Relaxed structures: Ag(001) on TiO2(110) (brookite structure)

The metal film is strained to fit the substrate, and the learned potential PET-MAD placed it. DFT then relaxed the substrate's upper half and the film's two nearest planes, with the rest of the film rigid.

The interface (52 Ag, 64 O and 32 Ti atoms), relaxed in r2SCAN+rVV10:
148
Lattice="-10.5028 0 0 0 -10.8867 0 0 0 27.0714" pbc="T T F"
O -6.05 -8.912 5.5
O -6.05 -3.469 5.5
O -0.985 -7.165 5.784
O -0.985 -1.721 5.784
O -8.752 -6.573 5.97
O -8.752 -1.13 5.97
O -8.629 -9.022 6.11
O -3.241 -5.685 6.058
O -8.629 -3.579 6.11
O -3.241 -0.241 6.058
Ti -4.798 -10.09 6.253
Ti -7.122 -7.703 6.277
Ti -4.798 -4.647 6.253
Ti -7.122 -2.26 6.277
O -0.433 -9.893 6.458
O -3.63 -8.641 6.528
O -6.075 -6.177 6.454
O -0.433 -4.45 6.458
O -3.63 -3.197 6.528
O -6.075 -0.733 6.454
Ti -10.172 -7.952 6.616
Ti -10.172 -2.508 6.616
Ti -1.69 -5.804 6.922
Ti -1.69 -0.36 6.922
Ti -9.16 -10.578 7.065
Ti -9.16 -5.135 7.065
O -10.273 -6.454 7.96
O -10.273 -1.01 7.96
O -5.045 -9.988 8.089
O -5.045 -4.544 8.089
O -7.306 -7.663 8.161
O -7.306 -2.22 8.161
Ti -3.477 -8.562 8.275
Ti -3.477 -3.119 8.275
O -7.833 -10.378 8.415
O -1.94 -7.458 8.383
O -7.833 -4.935 8.415
O -1.94 -2.015 8.383
O -9.879 -8.88 8.496
O -9.879 -3.437 8.496
O -2.271 -10.222 8.569
Ti -6.151 -5.982 8.569
O -2.271 -4.778 8.569
Ti -6.151 -0.538 8.569
O -4.761 -7.26 8.73
O -4.761 -1.816 8.73
Ti -8.133 -8.681 9.537
Ti -0.387 -7.649 9.452
Ti -8.133 -3.237 9.537
Ti -0.387 -2.206 9.452
O -3.735 -9.045 10.281
O -3.738 -3.589 10.276
Ti -2.358 -10.346 10.416
O -6.253 -6.102 10.43
Ti -2.355 -4.878 10.417
O -6.241 -0.649 10.437
O -9.146 -7.426 10.523
O -9.148 -1.984 10.532
O -6.558 -8.86 10.629
O -0.72 -5.972 10.6
O -6.55 -3.417 10.609
O -0.706 -0.527 10.601
Ti -5.029 -7.762 10.72
Ti -5.029 -2.311 10.726
O -1.148 -8.716 10.835
O -3.514 -6.287 10.886
O -1.158 -3.248 10.857
O -3.496 -0.869 10.925
O -8.706 -9.888 11.031
O -8.72 -4.461 11.01
Ti -9.84 -5.795 11.862
Ti -9.822 -0.344 11.871
Ti -6.83 -10.511 12.018
Ti -6.837 -5.08 12.004
Ti -8.895 -2.967 12.332
Ti -8.857 -8.388 12.352
O -4.912 -7.651 12.486
O -4.905 -2.213 12.506
O -2.455 -10.142 12.566
O -8.047 -6.417 12.578
O -2.492 -4.661 12.555
O -8.046 -0.955 12.574
Ti -1.371 -8.665 12.716
Ti -3.756 -6.18 12.721
Ti -1.396 -3.196 12.758
Ti -3.76 -0.75 12.769
O -10.347 -7.319 12.938
O -5.298 -10.578 12.992
O -10.218 -9.786 13.007
O -5.321 -5.148 12.986
O -10.254 -4.349 12.986
O -10.371 -1.866 12.961
O -7.514 -3.678 13.187
O -7.515 -9.134 13.263
O -2.442 -7.355 13.35
O -2.471 -1.922 13.533
Ag -4.304 -9.776 15.343
Ag -6.668 -8.06 15.265
Ag -8.306 -10.633 15.363
Ag -9.136 -6.418 15.384
Ag -5.094 -5.565 15.399
Ag -1.042 -4.71 15.441
Ag -7.514 -3.887 15.435
Ag -3.503 -3.122 15.392
Ag -9.967 -2.177 15.413
Ag -5.881 -1.413 15.355
Ag -1.856 -0.455 15.415
Ag -0.242 -8.941 15.499
Ag -2.677 -7.24 15.564
Ag -6.301 -10.174 17.309
Ag -8.667 -8.501 17.318
Ag -4.752 -7.678 17.323
Ag -7.121 -6.003 17.312
Ag -9.521 -4.302 17.337
Ag -5.498 -3.467 17.343
Ag -1.461 -2.625 17.343
Ag -7.908 -1.786 17.32
Ag -3.895 -0.971 17.315
Ag -2.296 -9.364 17.357
Ag -0.602 -6.821 17.371
Ag -3.083 -5.136 17.35
Ag -10.316 -0.134 17.352
Ag -8.319 -10.595 19.309
Ag -4.28 -9.758 19.309
Ag -0.24 -8.92 19.309
Ag -6.703 -8.083 19.309
Ag -2.664 -7.245 19.309
Ag -9.127 -6.408 19.309
Ag -5.088 -5.57 19.309
Ag -1.048 -4.733 19.309
Ag -7.511 -3.895 19.309
Ag -3.472 -3.058 19.309
Ag -9.935 -2.221 19.309
Ag -5.896 -1.383 19.309
Ag -1.856 -0.546 19.309
Ag -6.299 -10.176 21.347
Ag -2.26 -9.339 21.347
Ag -8.723 -8.501 21.347
Ag -4.684 -7.664 21.347
Ag -0.644 -6.827 21.347
Ag -7.107 -5.989 21.347
Ag -3.068 -5.152 21.347
Ag -9.531 -4.314 21.347
Ag -5.492 -3.477 21.347
Ag -1.452 -2.639 21.347
Ag -7.915 -1.802 21.347
Ag -3.876 -0.964 21.347
Ag -10.339 -0.127 21.347

The substrate's slab alone (64 O and 32 Ti atoms), relaxed in r2SCAN+rVV10:
96
Lattice="-10.5028 0 0 0 -10.8867 0 0 0 27.0714" pbc="T T F"
O -6.05 -8.912 5.5
O -6.05 -3.469 5.5
O -0.985 -7.165 5.784
O -0.985 -1.721 5.784
O -8.752 -6.573 5.97
O -8.752 -1.13 5.97
O -8.629 -9.022 6.11
O -3.241 -5.685 6.058
O -8.629 -3.579 6.11
O -3.241 -0.241 6.058
Ti -4.798 -10.09 6.253
Ti -7.122 -7.703 6.277
Ti -4.798 -4.647 6.253
Ti -7.122 -2.26 6.277
O -0.433 -9.893 6.458
O -3.63 -8.641 6.528
O -6.075 -6.177 6.454
O -0.433 -4.45 6.458
O -3.63 -3.197 6.528
O -6.075 -0.733 6.454
Ti -10.172 -7.952 6.616
Ti -10.172 -2.508 6.616
Ti -1.69 -5.804 6.922
Ti -1.69 -0.36 6.922
Ti -9.16 -10.578 7.065
Ti -9.16 -5.135 7.065
O -10.273 -6.454 7.96
O -10.273 -1.01 7.96
O -5.045 -9.988 8.089
O -5.045 -4.544 8.089
O -7.306 -7.663 8.161
O -7.306 -2.22 8.161
Ti -3.477 -8.562 8.275
Ti -3.477 -3.119 8.275
O -7.833 -10.378 8.415
O -1.94 -7.458 8.383
O -7.833 -4.935 8.415
O -1.94 -2.015 8.383
O -9.879 -8.88 8.496
O -9.879 -3.437 8.496
O -2.271 -10.222 8.569
Ti -6.151 -5.982 8.569
O -2.271 -4.778 8.569
Ti -6.151 -0.538 8.569
O -4.761 -7.26 8.73
O -4.761 -1.816 8.73
Ti -8.133 -8.681 9.537
Ti -0.387 -7.649 9.452
Ti -8.133 -3.237 9.537
Ti -0.387 -2.206 9.452
O -3.758 -9.068 10.261
O -3.758 -3.625 10.261
Ti -2.367 -10.345 10.422
O -6.245 -6.103 10.422
Ti -2.367 -4.902 10.422
O -6.245 -0.66 10.422
O -9.143 -7.447 10.493
O -9.143 -2.004 10.493
O -6.58 -8.866 10.607
O -0.686 -5.949 10.575
O -6.58 -3.423 10.607
O -0.686 -0.506 10.575
Ti -5.041 -7.764 10.715
Ti -5.041 -2.321 10.715
O -1.213 -8.663 10.83
O -1.213 -3.22 10.83
O -3.473 -6.34 10.902
O -3.473 -0.897 10.902
O -8.748 -9.874 11.029
O -8.748 -4.431 11.029
Ti -9.863 -5.748 11.924
Ti -9.863 -0.304 11.924
Ti -6.827 -10.522 12.069
Ti -6.827 -5.079 12.069
Ti -8.847 -8.372 12.373
Ti -8.847 -2.929 12.373
O -2.442 -10.151 12.536
O -4.887 -7.687 12.464
O -8.085 -6.434 12.53
O -2.442 -4.707 12.536
O -4.887 -2.244 12.464
O -8.085 -0.991 12.53
Ti -1.395 -8.624 12.715
Ti -3.719 -6.238 12.739
Ti -1.395 -3.18 12.715
Ti -3.719 -0.794 12.739
O -5.277 -10.643 12.934
O -10.391 -7.304 12.879
O -5.277 -5.2 12.934
O -10.391 -1.861 12.879
O -10.268 -9.753 13.019
O -10.268 -4.31 13.019
O -7.532 -9.163 13.206
O -7.532 -3.719 13.206
O -2.467 -7.416 13.494
O -2.467 -1.972 13.494

The strained film alone (52 Ag atoms), relaxed in r2SCAN+rVV10:
52
Lattice="-10.5028 0 0 0 -10.8867 0 0 0 27.0714" pbc="T T F"
Ag -8.07 -10.708 15.988
Ag -4.03 -9.871 15.988
Ag -10.493 -9.033 15.988
Ag -6.454 -8.196 15.988
Ag -2.414 -7.358 15.988
Ag -8.878 -6.521 15.988
Ag -4.838 -5.684 15.988
Ag -0.799 -4.846 15.988
Ag -7.262 -4.009 15.988
Ag -3.222 -3.171 15.988
Ag -9.686 -2.334 15.988
Ag -5.646 -1.496 15.988
Ag -1.607 -0.659 15.988
Ag -6.05 -10.289 17.905
Ag -2.01 -9.451 17.905
Ag -8.473 -8.614 17.905
Ag -4.434 -7.777 17.905
Ag -0.394 -6.939 17.905
Ag -6.857 -6.102 17.905
Ag -2.818 -5.264 17.905
Ag -9.281 -4.427 17.905
Ag -5.242 -3.589 17.905
Ag -1.202 -2.752 17.905
Ag -7.665 -1.915 17.905
Ag -3.626 -1.077 17.905
Ag -10.089 -0.24 17.905
Ag -8.067 -10.705 19.868
Ag -4.028 -9.868 19.868
Ag -10.491 -9.031 19.868
Ag -6.452 -8.193 19.868
Ag -2.412 -7.356 19.868
Ag -8.875 -6.518 19.868
Ag -4.836 -5.681 19.868
Ag -0.796 -4.843 19.868
Ag -7.259 -4.006 19.868
Ag -3.22 -3.168 19.868
Ag -9.683 -2.331 19.868
Ag -5.644 -1.494 19.868
Ag -1.604 -0.656 19.868
Ag -6.048 -10.287 21.905
Ag -2.008 -9.449 21.905
Ag -8.471 -8.612 21.905
Ag -4.432 -7.774 21.905
Ag -0.392 -6.937 21.905
Ag -6.856 -6.099 21.905
Ag -2.816 -5.262 21.905
Ag -9.279 -4.425 21.905
Ag -5.24 -3.587 21.905
Ag -1.2 -2.75 21.905
Ag -7.663 -1.912 21.905
Ag -3.624 -1.075 21.905
Ag -10.087 -0.237 21.905
